Relaxed surfaces of Li4Ti2V3O10 (P-1)

Miller indices refer to the conventional cell with roughly a = 5.1 Å, b = 7.7 Å, c = 5.2 Å, alpha = 108.7°, beta = 80.6°, gamma = 109.1°. A slab's termination, or an adsorbate's site, needn't be the most stable one. Unless it was free, the lattice is the bulk crystal's, which may come from another functional.

A (001) slab with H added as an adsorbate (1 H, 16 Li, 40 O, 8 Ti and 12 V atoms, net moment 1 μB), relaxed in r2SCAN+U with the first 24 atoms held:
77
Lattice="7.7822 0 0 -3.2232 9.6738 0 0 0 24.4478" pbc="T T F"
Li 4.971 3.606 6.536
Li 0.021 4.529 6.478
Li 3.36 8.445 6.537
Li -1.592 9.367 6.478
O -1.597 4.822 7.446
O -3.21 9.661 7.448
O 2.726 0.874 7.457
O 5.61 2.117 7.469
O 0.523 3.037 7.501
O 3.369 3.868 7.462
O 1.115 5.711 7.455
O 3.998 6.954 7.469
O -1.09 7.874 7.501
O 1.757 8.705 7.462
Ti 1.793 4.181 8.421
Ti 0.182 9.019 8.421
V 6.061 0.459 8.537
V 1.101 1.33 8.508
V 4.449 5.295 8.536
V -0.51 6.166 8.506
V 3.94 2.204 8.563
V 2.329 7.041 8.562
Ti 6.656 3.245 8.72
Ti 5.046 8.081 8.721
O 4.345 0.558 9.642
O 2.213 2.599 9.6
O 5.063 3.67 9.64
O 2.737 5.393 9.64
O 0.603 7.433 9.606
O 3.453 8.505 9.642
O -0.477 1.711 9.658
O 0.047 4.512 9.653
O -2.087 6.548 9.652
O -1.568 9.353 9.658
Li 2.717 0.973 10.882
Li 3.499 3.946 10.924
Li 1.161 5.817 10.932
Li 7.698 0.095 11.001
Li 0.606 3.017 11.023
Li 6.081 4.942 11.036
Li -0.996 7.793 11.022
Li 1.898 8.675 10.969
O 3.859 2.328 12.211
O 6.101 0.294 12.334
O 1.183 1.395 12.338
O -0.949 3.407 12.321
O 1.722 4.324 12.301
O 4.487 5.16 12.312
O -0.495 6.18 12.324
O 2.327 7.128 12.286
O -2.526 8.253 12.284
O 0.159 9.153 12.308
Ti 4.472 0.859 13.11
Ti 2.879 5.605 13.227
V -0.529 1.77 13.371
V 2.286 2.672 13.443
V 5.093 3.541 13.414
V -2.185 6.595 13.395
V 3.582 8.377 13.391
Ti -0.023 4.671 13.519
V 0.677 7.456 13.468
Ti -1.573 9.43 13.523
O 2.953 0.929 14.421
O 5.58 1.819 14.44
O 0.063 0.154 14.471
O 0.662 3.09 14.476
O 3.369 3.984 14.52
O -1.605 4.948 14.495
O 1.262 5.758 14.497
O 3.94 6.718 14.511
O -1.021 7.952 14.544
O 1.909 8.64 14.928
H 2.274 7.835 15.331
Li 4.569 5.197 15.417
Li 6.301 0.464 15.457
Li 1.749 4.248 15.472
Li 0.107 9.113 15.509

A (001) slab with H added as an adsorbate (1 H, 16 Li, 40 O, 8 Ti and 12 V atoms, net moment 1 μB), relaxed in r2SCAN+U with the first 24 atoms held:
77
Lattice="7.7822 0 0 -3.2232 9.6738 0 0 0 24.4478" pbc="T T F"
Li 4.971 3.606 6.536
Li 0.021 4.529 6.478
Li 3.36 8.445 6.537
Li -1.592 9.367 6.478
O -1.597 4.822 7.446
O -3.21 9.661 7.448
O 2.726 0.874 7.457
O 5.61 2.117 7.469
O 0.523 3.037 7.501
O 3.369 3.868 7.462
O 1.115 5.711 7.455
O 3.998 6.954 7.469
O -1.09 7.874 7.501
O 1.757 8.705 7.462
Ti 1.793 4.181 8.421
Ti 0.182 9.019 8.421
V 6.061 0.459 8.537
V 1.101 1.33 8.508
V 4.449 5.295 8.536
V -0.51 6.166 8.506
V 3.94 2.204 8.563
V 2.329 7.041 8.562
Ti 6.656 3.245 8.72
Ti 5.046 8.081 8.721
O 4.344 0.557 9.645
O 2.214 2.598 9.604
O 5.063 3.67 9.637
O 2.736 5.394 9.643
O 0.603 7.435 9.605
O 3.453 8.504 9.645
O -0.478 1.711 9.654
O 0.045 4.512 9.654
O -2.087 6.548 9.653
O -1.566 9.351 9.656
Li 2.718 0.99 10.872
Li 3.507 3.915 10.92
Li 7.703 0.098 11.013
Li 0.608 2.998 11.014
Li 6.092 4.944 11.01
Li 1.165 5.81 10.95
Li -1.006 7.795 11.022
Li 1.884 8.719 10.973
O 3.917 2.341 12.197
O 6.087 0.288 12.348
O 1.137 1.321 12.297
O -0.951 3.412 12.286
O 1.715 4.335 12.304
O 4.501 5.173 12.285
O -0.478 6.207 12.334
O -2.527 8.248 12.293
O 0.189 9.102 12.343
O 2.256 7.137 12.373
Ti 4.463 0.89 13.128
Ti 2.929 5.54 13.243
V -0.565 1.762 13.365
V 2.283 2.641 13.44
V 5.133 3.572 13.419
V -2.171 6.603 13.388
V 3.576 8.373 13.401
Ti -0.019 4.597 13.51
V 0.655 7.447 13.47
Ti -1.615 9.51 13.497
O 2.945 0.909 14.441
O 0.054 0.144 14.502
O 5.546 1.849 14.451
O 0.586 3.115 14.513
O 3.404 4.065 14.523
O -1.589 4.981 14.494
O 1.228 5.833 14.461
O 3.957 6.725 14.512
O -0.957 7.922 14.472
O 1.883 8.62 14.915
H 2.244 7.812 15.318
Li 1.752 4.263 15.442
Li 4.605 5.231 15.438
Li 6.266 0.479 15.453
Li 0.085 9.102 15.498

A (001) slab with H added as an adsorbate (1 H, 16 Li, 40 O, 8 Ti and 12 V atoms, net moment 1 μB), relaxed in r2SCAN+U with the first 24 atoms held:
77
Lattice="7.7822 0 0 -3.2232 9.6738 0 0 0 24.4478" pbc="T T F"
Li 4.971 3.606 6.536
Li 0.021 4.529 6.478
Li 3.36 8.445 6.537
Li -1.592 9.367 6.478
O -1.597 4.822 7.446
O -3.21 9.661 7.448
O 2.726 0.874 7.457
O 5.61 2.117 7.469
O 0.523 3.037 7.501
O 3.369 3.868 7.462
O 1.115 5.711 7.455
O 3.998 6.954 7.469
O -1.09 7.874 7.501
O 1.757 8.705 7.462
Ti 1.793 4.181 8.421
Ti 0.182 9.019 8.421
V 6.061 0.459 8.537
V 1.101 1.33 8.508
V 4.449 5.295 8.536
V -0.51 6.166 8.506
V 3.94 2.204 8.563
V 2.329 7.041 8.562
Ti 6.656 3.245 8.72
Ti 5.046 8.081 8.721
O 4.343 0.553 9.646
O 2.216 2.6 9.603
O 5.062 3.667 9.643
O 2.737 5.396 9.639
O 0.606 7.442 9.604
O 3.451 8.502 9.64
O -0.475 1.712 9.655
O 0.044 4.511 9.65
O -2.088 6.548 9.655
O -1.575 9.347 9.664
Li 1.914 8.649 10.89
Li 7.68 0.123 10.977
Li 2.776 0.999 10.965
Li 0.598 3.032 11.029
Li 3.479 3.931 10.96
Li 6.075 4.924 11.021
Li 1.168 5.814 10.95
Li -1.053 7.779 10.996
O 6.12 0.393 12.224
O 3.852 2.268 12.345
O -0.971 3.447 12.317
O 1.749 4.325 12.287
O 4.516 5.169 12.325
O -0.422 6.199 12.263
O 2.226 7.162 12.278
O -2.619 8.237 12.3
O 1.167 1.394 12.378
O 0.036 9.237 12.408
Ti 4.62 0.731 13.185
Ti 2.916 5.669 13.234
V -0.548 1.815 13.41
V 2.276 2.715 13.436
V 5.102 3.55 13.434
V -2.064 6.553 13.415
V 0.599 7.501 13.441
V 3.404 8.435 13.43
Ti -0.018 4.678 13.51
Ti -1.746 9.383 13.454
O 1.25 5.82 14.438
O 3.975 6.738 14.443
O -0.029 0.151 14.516
O 5.519 1.882 14.484
O 0.677 3.127 14.52
O 3.367 4.036 14.506
O -1.022 7.955 14.538
O 1.675 8.916 14.531
O -1.571 4.903 14.552
O 2.631 1.041 14.755
H 1.934 1.355 15.348
Li 6.149 0.411 15.443
Li 4.586 5.252 15.407
Li 1.753 4.363 15.458
Li 0.093 9.071 15.493

A (001) slab with H added as an adsorbate (1 H, 16 Li, 40 O, 8 Ti and 12 V atoms, net moment 1 μB), relaxed in r2SCAN+U with the first 24 atoms held:
77
Lattice="7.7822 0 0 -3.2232 9.6738 0 0 0 24.4478" pbc="T T F"
Li 4.971 3.606 6.536
Li 0.021 4.529 6.478
Li 3.36 8.445 6.537
Li -1.592 9.367 6.478
O -1.597 4.822 7.446
O -3.21 9.661 7.448
O 2.726 0.874 7.457
O 5.61 2.117 7.469
O 0.523 3.037 7.501
O 3.369 3.868 7.462
O 1.115 5.711 7.455
O 3.998 6.954 7.469
O -1.09 7.874 7.501
O 1.757 8.705 7.462
Ti 1.793 4.181 8.421
Ti 0.182 9.019 8.421
V 6.061 0.459 8.537
V 1.101 1.33 8.508
V 4.449 5.295 8.536
V -0.51 6.166 8.506
V 3.94 2.204 8.563
V 2.329 7.041 8.562
Ti 6.656 3.245 8.72
Ti 5.046 8.081 8.721
O 4.346 0.554 9.644
O 2.218 2.604 9.597
O 5.061 3.669 9.641
O 2.735 5.396 9.638
O 0.603 7.44 9.61
O 3.451 8.502 9.64
O -0.475 1.712 9.657
O 0.041 4.512 9.656
O -2.086 6.549 9.655
O -1.574 9.346 9.66
Li 3.482 3.947 10.935
Li 1.163 5.807 10.942
Li 1.919 8.672 10.908
Li 7.699 0.122 10.958
Li 2.791 1.021 10.974
Li 0.588 3.003 11.046
Li 6.058 4.919 11.039
Li -1.021 7.8 10.988
O 6.163 0.327 12.239
O 1.232 1.398 12.317
O 3.895 2.289 12.282
O 1.71 4.343 12.29
O 4.447 5.232 12.276
O -0.476 6.241 12.349
O 2.22 7.154 12.295
O -2.598 8.254 12.285
O -1.004 3.441 12.362
O 0.086 9.246 12.401
Ti 4.668 0.789 13.164
Ti 2.868 5.622 13.255
V -0.466 1.73 13.417
V 2.329 2.74 13.436
V 4.99 3.599 13.423
V -2.182 6.619 13.381
V 0.637 7.524 13.438
V 3.473 8.386 13.436
Ti -1.715 9.467 13.434
Ti -0.044 4.604 13.528
O 1.211 5.827 14.441
O 5.538 1.89 14.455
O 0.669 3.125 14.544
O -1.636 4.98 14.473
O 3.951 6.736 14.489
O -0.979 7.96 14.472
O 1.722 8.9 14.493
O 0.011 0.07 14.565
O 3.347 4.091 14.577
O 2.682 1.045 14.737
Li 6.173 0.42 15.425
H 2.06 1.427 15.372
Li 4.576 5.276 15.449
Li 1.721 4.382 15.479
Li 0.12 9.071 15.465

A (001) slab with H added as an adsorbate (1 H, 16 Li, 40 O, 8 Ti and 12 V atoms, net moment 1 μB), relaxed in r2SCAN+U with the first 24 atoms held:
77
Lattice="7.7822 0 0 -3.2232 9.6738 0 0 0 24.4478" pbc="T T F"
Li 4.971 3.606 6.536
Li 0.021 4.529 6.478
Li 3.36 8.445 6.537
Li -1.592 9.367 6.478
O -1.597 4.822 7.446
O -3.21 9.661 7.448
O 2.726 0.874 7.457
O 5.61 2.117 7.469
O 0.523 3.037 7.501
O 3.369 3.868 7.462
O 1.115 5.711 7.455
O 3.998 6.954 7.469
O -1.09 7.874 7.501
O 1.757 8.705 7.462
Ti 1.793 4.181 8.421
Ti 0.182 9.019 8.421
V 6.061 0.459 8.537
V 1.101 1.33 8.508
V 4.449 5.295 8.536
V -0.51 6.166 8.506
V 3.94 2.204 8.563
V 2.329 7.041 8.562
Ti 6.656 3.245 8.72
Ti 5.046 8.081 8.721
O 4.345 0.553 9.643
O 2.216 2.6 9.603
O 5.062 3.668 9.639
O 2.738 5.394 9.637
O 0.605 7.44 9.61
O 3.451 8.502 9.639
O -0.477 1.712 9.654
O 0.041 4.513 9.652
O -2.087 6.549 9.657
O -1.571 9.346 9.66
Li 3.507 3.898 10.948
Li 1.921 8.664 10.902
Li 7.687 0.149 10.984
Li 2.768 1.006 10.957
Li 0.585 3.021 11.03
Li 6.076 4.929 11.025
Li 1.185 5.82 10.95
Li -1.025 7.799 10.996
O 6.101 0.342 12.243
O 1.11 1.334 12.322
O 3.912 2.288 12.3
O -0.977 3.45 12.312
O 1.687 4.353 12.27
O 4.489 5.163 12.304
O 2.222 7.13 12.294
O -2.616 8.22 12.293
O -0.479 6.255 12.354
O 0.054 9.235 12.393
Ti 4.594 0.783 13.164
Ti 2.895 5.569 13.257
V -0.58 1.786 13.399
V 2.255 2.715 13.417
V 5.116 3.567 13.435
V -2.171 6.599 13.388
V 0.657 7.515 13.441
V 3.429 8.387 13.426
Ti -1.745 9.443 13.438
Ti 0.003 4.612 13.538
O 1.247 5.808 14.448
O -0.028 0.119 14.512
O 5.502 1.889 14.49
O 3.402 4.074 14.53
O -1.598 5.006 14.486
O 3.966 6.727 14.47
O -0.998 7.95 14.466
O 1.693 8.892 14.517
O 0.583 3.127 14.571
O 2.651 1.015 14.733
Li 6.143 0.399 15.427
H 2.039 1.404 15.372
Li 4.591 5.261 15.433
Li 1.759 4.33 15.464
Li 0.093 9.044 15.475

A (001) slab with H added as an adsorbate (1 H, 16 Li, 40 O, 8 Ti and 12 V atoms, net moment 1 μB), relaxed in r2SCAN+U with the first 24 atoms held:
77
Lattice="7.7822 0 0 -3.2232 9.6738 0 0 0 24.4478" pbc="T T F"
Li 4.971 3.606 6.536
Li 0.021 4.529 6.478
Li 3.36 8.445 6.537
Li -1.592 9.367 6.478
O -1.597 4.822 7.446
O -3.21 9.661 7.448
O 2.726 0.874 7.457
O 5.61 2.117 7.469
O 0.523 3.037 7.501
O 3.369 3.868 7.462
O 1.115 5.711 7.455
O 3.998 6.954 7.469
O -1.09 7.874 7.501
O 1.757 8.705 7.462
Ti 1.793 4.181 8.421
Ti 0.182 9.019 8.421
V 6.061 0.459 8.537
V 1.101 1.33 8.508
V 4.449 5.295 8.536
V -0.51 6.166 8.506
V 3.94 2.204 8.563
V 2.329 7.041 8.562
Ti 6.656 3.245 8.72
Ti 5.046 8.081 8.721
O 4.348 0.555 9.641
O 2.215 2.602 9.603
O 5.063 3.666 9.643
O 2.733 5.396 9.638
O 0.605 7.438 9.603
O 3.452 8.502 9.639
O -0.475 1.713 9.657
O 0.043 4.515 9.654
O -2.087 6.55 9.654
O -1.572 9.349 9.664
Li 3.483 3.882 10.923
Li 1.146 5.818 10.916
Li 1.896 8.723 10.936
Li 7.718 0.087 11.032
Li 2.779 0.983 10.959
Li 0.603 2.996 11.013
Li 6.078 4.906 10.99
Li -0.976 7.889 11.019
O 6.119 0.311 12.288
O 3.85 2.28 12.268
O -0.948 3.42 12.292
O 1.733 4.323 12.27
O 4.492 5.188 12.27
O -0.46 6.229 12.307
O 2.245 7.153 12.311
O 0.08 9.157 12.305
O 1.17 1.383 12.375
O -2.635 8.256 12.382
Ti 4.516 0.758 13.234
Ti 2.883 5.588 13.203
V -2.145 6.594 13.321
V -0.558 1.776 13.367
V 2.3 2.674 13.438
V 5.087 3.55 13.383
Ti -0.009 4.634 13.515
V 0.638 7.519 13.463
V 3.446 8.438 13.465
Ti -1.592 9.48 13.627
O 5.568 1.876 14.424
O -1.609 4.982 14.437
O 1.249 5.791 14.418
O 3.983 6.77 14.388
O -1.012 7.876 14.437
O 1.762 8.826 14.396
O 0.001 0.154 14.492
O 2.889 0.967 14.457
O 0.647 3.122 14.474
O 3.359 4.052 14.483
Li 4.588 5.265 15.444
Li 1.736 4.306 15.521
Li 6.342 0.711 15.809
Li 0.675 9.637 15.878
H 5.129 0.394 17.072

A (001) slab with H added as an adsorbate (1 H, 16 Li, 40 O, 8 Ti and 12 V atoms, net moment 1 μB), relaxed in r2SCAN+U with the first 24 atoms held:
77
Lattice="7.7822 0 0 -3.2232 9.6738 0 0 0 24.4478" pbc="T T F"
Li 4.971 3.606 6.536
Li 0.021 4.529 6.478
Li 3.36 8.445 6.537
Li -1.592 9.367 6.478
O -1.597 4.822 7.446
O -3.21 9.661 7.448
O 2.726 0.874 7.457
O 5.61 2.117 7.469
O 0.523 3.037 7.501
O 3.369 3.868 7.462
O 1.115 5.711 7.455
O 3.998 6.954 7.469
O -1.09 7.874 7.501
O 1.757 8.705 7.462
Ti 1.793 4.181 8.421
Ti 0.182 9.019 8.421
V 6.061 0.459 8.537
V 1.101 1.33 8.508
V 4.449 5.295 8.536
V -0.51 6.166 8.506
V 3.94 2.204 8.563
V 2.329 7.041 8.562
Ti 6.656 3.245 8.72
Ti 5.046 8.081 8.721
O 4.347 0.555 9.641
O 2.214 2.602 9.603
O 5.063 3.667 9.642
O 2.734 5.395 9.639
O 0.605 7.438 9.602
O 3.451 8.503 9.64
O -0.476 1.712 9.656
O 0.04 4.513 9.656
O -2.087 6.55 9.654
O -1.572 9.349 9.662
Li 3.486 3.886 10.925
Li 1.161 5.825 10.92
Li 1.881 8.733 10.936
Li 7.699 0.1 11.026
Li 2.787 0.976 10.955
Li 0.603 2.995 11.018
Li 6.092 4.909 10.991
Li -0.986 7.879 11.016
O 6.119 0.31 12.295
O 3.857 2.277 12.267
O -0.95 3.407 12.303
O 1.74 4.317 12.269
O 4.503 5.2 12.281
O -0.454 6.219 12.305
O 2.242 7.139 12.298
O 0.084 9.147 12.296
O 1.167 1.38 12.374
O -2.63 8.249 12.365
Ti 2.879 5.585 13.208
Ti 4.512 0.755 13.253
V -2.141 6.586 13.333
V -0.555 1.767 13.39
V 2.306 2.67 13.438
V 5.082 3.544 13.39
V 3.453 8.423 13.435
Ti -0.014 4.628 13.516
V 0.641 7.512 13.452
Ti -1.598 9.474 13.599
O 2.889 0.949 14.447
O 5.569 1.867 14.435
O -1.61 4.971 14.448
O 1.248 5.788 14.416
O 3.976 6.769 14.391
O -1.01 7.869 14.436
O 1.774 8.82 14.397
O 0.005 0.137 14.481
O 0.656 3.118 14.473
O 3.357 4.049 14.487
Li 4.583 5.259 15.446
Li 1.735 4.299 15.52
Li 6.182 0.522 15.765
Li 0.525 9.485 15.869
H 4.971 0.277 17.053

A (001) slab with H added as an adsorbate (1 H, 16 Li, 40 O, 8 Ti and 12 V atoms, net moment 1 μB), relaxed in r2SCAN+U with the first 24 atoms held:
77
Lattice="7.7822 0 0 -3.2232 9.6738 0 0 0 24.4478" pbc="T T F"
Li 4.971 3.606 6.536
Li 0.021 4.529 6.478
Li 3.36 8.445 6.537
Li -1.592 9.367 6.478
O -1.597 4.822 7.446
O -3.21 9.661 7.448
O 2.726 0.874 7.457
O 5.61 2.117 7.469
O 0.523 3.037 7.501
O 3.369 3.868 7.462
O 1.115 5.711 7.455
O 3.998 6.954 7.469
O -1.09 7.874 7.501
O 1.757 8.705 7.462
Ti 1.793 4.181 8.421
Ti 0.182 9.019 8.421
V 6.061 0.459 8.537
V 1.101 1.33 8.508
V 4.449 5.295 8.536
V -0.51 6.166 8.506
V 3.94 2.204 8.563
V 2.329 7.041 8.562
Ti 6.656 3.245 8.72
Ti 5.046 8.081 8.721
O 4.346 0.557 9.639
O 2.217 2.601 9.608
O 5.062 3.667 9.644
O 2.735 5.393 9.642
O 0.606 7.437 9.602
O 3.45 8.504 9.639
O -0.479 1.712 9.654
O 0.043 4.513 9.655
O -2.088 6.547 9.657
O -1.569 9.348 9.655
Li 2.777 0.993 10.938
Li 3.517 3.839 10.948
Li 1.215 5.845 10.914
Li 1.87 8.756 10.945
Li 7.689 0.083 11.009
Li 0.617 2.998 11.035
Li 6.03 4.939 10.983
Li -1.03 7.87 11.018
O 6.054 0.29 12.294
O 1.109 1.348 12.312
O 3.9 2.302 12.292
O -0.948 3.442 12.328
O 1.672 4.308 12.347
O 4.488 5.153 12.298
O -0.464 6.244 12.314
O 2.237 7.096 12.296
O -2.608 8.273 12.305
O 0.097 9.171 12.299
Ti 4.457 0.791 13.249
Ti 2.91 5.545 13.244
V 7.155 1.714 13.292
V 5.124 3.551 13.437
Ti -0.049 4.765 13.432
V -2.198 6.635 13.39
V 0.681 7.526 13.448
V 3.471 8.366 13.396
V 2.27 2.619 13.493
Ti -1.648 9.513 13.506
O -0.011 0.127 14.483
O 2.866 0.923 14.497
O 5.574 1.878 14.506
O 3.409 4.065 14.544
O -1.585 4.985 14.5
O 1.226 5.8 14.45
O 3.915 6.739 14.481
O -0.969 7.944 14.467
O 1.751 8.819 14.509
O 0.552 3.112 14.675
Li 6.157 0.331 15.389
H -0.001 2.743 15.369
Li 4.6 5.276 15.422
Li 1.821 4.395 15.464
Li 0.116 9.088 15.472

A (001) slab with H added as an adsorbate (1 H, 16 Li, 40 O, 8 Ti and 12 V atoms, net moment 1 μB), relaxed in r2SCAN+U with the first 24 atoms held:
77
Lattice="7.7822 0 0 -3.2232 9.6738 0 0 0 24.4478" pbc="T T F"
Li 4.971 3.606 6.536
Li 0.021 4.529 6.478
Li 3.36 8.445 6.537
Li -1.592 9.367 6.478
O -1.597 4.822 7.446
O -3.21 9.661 7.448
O 2.726 0.874 7.457
O 5.61 2.117 7.469
O 0.523 3.037 7.501
O 3.369 3.868 7.462
O 1.115 5.711 7.455
O 3.998 6.954 7.469
O -1.09 7.874 7.501
O 1.757 8.705 7.462
Ti 1.793 4.181 8.421
Ti 0.182 9.019 8.421
V 6.061 0.459 8.537
V 1.101 1.33 8.508
V 4.449 5.295 8.536
V -0.51 6.166 8.506
V 3.94 2.204 8.563
V 2.329 7.041 8.562
Ti 6.656 3.245 8.72
Ti 5.046 8.081 8.721
O 4.347 0.555 9.64
O 2.218 2.601 9.602
O 5.062 3.669 9.641
O 2.732 5.394 9.638
O 0.608 7.437 9.603
O 3.45 8.502 9.645
O -0.477 1.711 9.658
O 0.041 4.511 9.657
O -2.086 6.55 9.655
O -1.569 9.349 9.655
Li 2.748 1.009 10.912
Li 3.468 3.927 10.919
Li 1.159 5.785 10.938
Li 1.888 8.661 10.909
Li 7.688 0.113 11.027
Li 6.076 4.936 11.018
Li -1.026 7.835 11.006
Li 0.582 2.976 11.055
O 0.139 9.125 12.247
O 1.214 1.368 12.328
O 3.919 2.243 12.269
O 1.733 4.298 12.307
O 4.458 5.212 12.25
O -0.441 6.193 12.331
O 2.249 7.107 12.296
O -2.57 8.283 12.311
O 6.121 0.328 12.375
O -0.99 3.395 12.361
Ti 4.448 0.651 13.155
Ti 2.879 5.582 13.243
V 5.01 3.602 13.354
V -2.161 6.613 13.366
V 0.646 7.45 13.429
V 3.504 8.35 13.416
V -0.446 1.73 13.466
V 2.352 2.667 13.464
Ti -0.03 4.569 13.533
Ti -1.679 9.505 13.543
O 1.233 5.782 14.447
O 2.905 0.922 14.456
O 0.688 3.109 14.546
O -1.625 4.932 14.471
O 3.949 6.714 14.475
O -0.952 7.934 14.472
O 1.753 8.804 14.487
O 0.019 0.036 14.593
O 5.516 1.876 14.625
O 3.41 4.023 14.593
H 4.986 2.305 15.306
Li 6.201 0.209 15.432
Li 4.6 5.285 15.425
Li 0.132 9.072 15.45
Li 1.762 4.314 15.478

A (001) slab (16 Li, 40 O, 8 Ti and 12 V atoms), relaxed in r2SCAN+U with the first 24 atoms held:
76
Lattice="7.7822 0 0 -3.2232 9.6738 0 0 0 24.4478" pbc="T T F"
Li 4.971 3.606 6.536
Li 0.021 4.529 6.478
Li 3.36 8.445 6.537
Li -1.592 9.367 6.478
O -1.597 4.822 7.446
O -3.21 9.661 7.448
O 2.726 0.874 7.457
O 5.61 2.117 7.469
O 0.523 3.037 7.501
O 3.369 3.868 7.462
O 1.115 5.711 7.455
O 3.998 6.954 7.469
O -1.09 7.874 7.501
O 1.757 8.705 7.462
Ti 1.793 4.181 8.421
Ti 0.182 9.019 8.421
V 6.061 0.459 8.537
V 1.101 1.33 8.508
V 4.449 5.295 8.536
V -0.51 6.166 8.506
V 3.94 2.204 8.563
V 2.329 7.041 8.562
Ti 6.656 3.245 8.72
Ti 5.046 8.081 8.721
O 4.347 0.556 9.641
O 2.216 2.601 9.604
O 5.062 3.667 9.642
O 2.735 5.394 9.64
O 0.605 7.437 9.602
O 3.45 8.504 9.641
O -0.477 1.712 9.656
O 0.043 4.513 9.655
O -2.087 6.548 9.656
O -1.568 9.35 9.656
Li 2.785 0.974 10.928
Li 3.485 3.89 10.932
Li 1.171 5.813 10.928
Li 1.875 8.722 10.933
Li 7.676 0.095 11.012
Li 0.597 3.006 11.019
Li 6.064 4.931 11.013
Li -1.014 7.842 11.018
O 6.101 0.315 12.305
O 1.162 1.383 12.346
O 3.856 2.27 12.29
O -0.965 3.423 12.307
O 1.726 4.306 12.291
O 4.488 5.153 12.303
O -0.448 6.218 12.344
O 2.244 7.107 12.292
O -2.579 8.263 12.306
O 0.113 9.143 12.292
Ti 4.506 0.737 13.226
Ti 2.895 5.573 13.225
V -0.561 1.778 13.384
V 2.281 2.653 13.44
V 5.099 3.523 13.409
V -2.173 6.615 13.384
V 0.668 7.489 13.441
V 3.49 8.36 13.41
Ti -0.025 4.638 13.526
Ti -1.635 9.474 13.525
O 2.858 0.945 14.447
O 1.244 5.78 14.447
O 0.011 0.115 14.483
O 5.556 1.862 14.478
O 0.653 3.107 14.489
O 3.364 3.996 14.501
O -1.603 4.95 14.483
O 3.941 6.701 14.478
O -0.958 7.945 14.491
O 1.755 8.831 14.5
Li 6.192 0.372 15.41
Li 4.579 5.211 15.41
Li 1.746 4.288 15.47
Li 0.137 9.127 15.469
